Relaxed surfaces of AuVO4 (C2/c)

Miller indices refer to the conventional cell with roughly a = 10.3 Å, b = 7.0 Å, c = 4.7 Å, beta = 116.1°. A slab's termination, or an adsorbate's site, needn't be the most stable one. Unless it was free, the lattice is the bulk crystal's, which may come from another functional.

A (010) slab (6 Au, 24 O and 6 V atoms), relaxed in r2SCAN:
36
Lattice="4.6496 0 0 -0.1377 9.2588 0 0 0 23.8811" pbc="T T F"
O 2.343 0.963 7.461
O 4.493 8.296 7.461
O 2.621 3.557 8.007
O 4.216 5.702 8.007
V 3.487 0 8.32
Au 1.237 2.258 8.55
Au 0.95 7 8.55
V 3.418 4.629 9.065
O 4.488 1.03 9.263
O 2.349 8.229 9.263
O 0.224 3.611 9.606
O 1.963 5.647 9.606
O 2.537 3.602 10.726
O 4.299 5.657 10.726
V 1.094 4.629 11.268
O 1.973 1.069 11.557
O 0.214 8.19 11.557
Au 3.453 2.315 11.941
Au 3.384 6.944 11.941
O 0.283 3.56 12.324
O 1.904 5.699 12.324
V 1.162 0 12.613
O 4.368 1.028 13.155
O 2.469 8.231 13.155
O 2.032 1.018 14.275
O 0.155 8.241 14.275
O 2.418 3.599 14.618
O 4.419 5.66 14.618
V 3.487 0 14.816
Au 1.019 2.371 15.331
Au 1.168 6.888 15.331
V 3.418 4.629 15.561
O 4.285 1.072 15.874
O 2.552 8.187 15.874
O 4.562 3.666 16.42
O 2.274 5.592 16.42
